Relaxed structures from a DFT study of Ga on Sn's site next to Ta on Sn's site in SnO2 (P42/mnm)

They can include metastable forms, forms that only their symmetry keeps from distorting, and reference structures, such as a clean host or a free molecule. Many lattices were held, and may come from another functional. Learned potentials proposed many of the starting structures, and made any amorphous part.

A supercell with the defect (1 Ga, 80 O, 38 Sn and 1 Ta atoms), relaxed in r2SCAN:
120
Lattice="9.5191 -4.7596 -6.4013 -4.7596 -9.5191 6.4013 -9.5191 4.7596 -6.4013" pbc="T T T"
Sn 0.001 0 -12.771
O 0.91 -0.912 -11.165
Ga 0 0.001 -9.674
O 1.456 -3.312 -9.591
O -1.396 -1.399 -9.582
O -3.305 1.462 -9.59
O -3.824 -5.679 -8.006
O -0.922 -3.828 -7.995
O 3.842 -3.835 -8.001
Sn 2.381 -2.388 -8.001
Sn -2.355 -2.35 -8.023
O -3.827 -0.91 -7.992
O -5.695 0.93 -8.008
O 0.911 -0.913 -7.942
Ta 0 0 -6.501
O -3.31 -8.068 -6.413
O -1.468 -6.23 -6.384
O 3.305 -6.213 -6.4
Sn -4.749 -4.753 -6.405
Sn -0.013 -4.777 -6.4
Sn 4.766 -4.759 -6.4
O -3.287 -3.286 -6.418
O 1.455 -3.323 -6.404
O 6.224 -3.307 -6.403
O -6.219 -1.45 -6.404
O -1.421 -1.418 -6.398
Sn -4.775 0.017 -6.401
O -8.075 1.454 -6.402
O -3.312 1.468 -6.402
O 0.902 -0.906 -4.882
O -5.668 -8.607 -4.764
O -0.936 -8.606 -4.797
O 3.841 -8.592 -4.797
Sn -7.108 -7.164 -4.795
Sn -2.423 -7.183 -4.783
Sn 2.38 -7.14 -4.8
Sn 7.183 -7.096 -4.783
O -3.836 -5.683 -4.8
O 0.919 -5.688 -4.797
O 5.695 -5.674 -4.796
O -5.672 -3.826 -4.804
O -0.929 -3.827 -4.807
O 3.834 -3.836 -4.8
Sn -7.139 -2.38 -4.802
Sn -2.39 -2.381 -4.804
Sn 2.371 -2.386 -4.808
O -8.607 -0.934 -4.804
O -3.831 -0.915 -4.811
O -5.697 0.938 -4.799
Sn -7.17 2.405 -4.795
O -1.454 -10.982 -3.189
Sn -0.004 -9.525 -3.199
Sn 4.776 -9.51 -3.204
O -3.362 -8.12 -3.18
O 1.452 -8.066 -3.2
O 6.234 -8.046 -3.207
O -6.215 -6.208 -3.19
O -1.473 -6.234 -3.207
O 3.307 -6.213 -3.2
Sn -9.516 -4.769 -3.206
Sn -4.759 -4.762 -3.199
Sn -0.016 -4.769 -3.204
Sn 4.764 -4.754 -3.199
O -8.061 -3.31 -3.203
O -3.303 -3.303 -3.2
O 1.434 -3.296 -3.209
O -10.975 -1.456 -3.2
O -6.218 -1.45 -3.203
O -1.453 -1.449 -3.217
Sn -9.519 0.002 -3.199
Sn -4.762 0.009 -3.206
Sn 0 0 -3.215
O -3.285 1.448 -3.211
Sn 2.395 -11.903 -1.602
O 0.936 -10.449 -1.606
O -0.933 -8.611 -1.591
O 3.844 -8.591 -1.605
Sn -2.403 -7.169 -1.621
Sn -7.14 -7.132 -1.6
Sn 2.38 -7.14 -1.602
O -8.601 -5.685 -1.599
O -3.837 -5.691 -1.594
O 0.916 -5.688 -1.604
O -10.445 -3.838 -1.608
O -5.674 -3.825 -1.6
O -0.935 -3.84 -1.605
Sn -11.896 -2.383 -1.598
Sn -7.139 -2.38 -1.601
Sn -2.382 -2.377 -1.598
Sn 2.365 -2.377 -1.602
O -8.604 -0.935 -1.6
O -3.833 -0.923 -1.607
O 0.917 -0.921 -1.606
O -5.669 -8.607 -1.542
O -1.446 -10.988 0
O 3.316 -10.973 -0.001
Sn 0.015 -9.537 0.001
O -3.338 -8.101 0.003
O 1.459 -8.069 -0.002
O -10.983 -6.213 -0.002
O -6.214 -6.198 -0.003
O -1.471 -6.234 -0.017
Sn -9.526 -4.761 0.001
Sn -0.01 -4.766 -0.003
Sn -4.746 -4.743 0.002
O -8.065 -3.306 0.001
O -3.291 -3.29 0.018
O -1.449 -1.451 -0.011
O -5.661 -8.613 1.519
O 0.938 -10.457 1.603
O -0.928 -8.604 1.591
Sn -7.13 -7.134 1.594
Sn -2.369 -7.138 1.597
O -8.594 -5.684 1.601
O -3.83 -5.693 1.594
O -0.923 -3.836 1.601
O -1.474 -10.968 3.19
O -3.307 -8.069 3.184
O -6.193 -6.223 3.192
O -5.676 -8.598 4.795
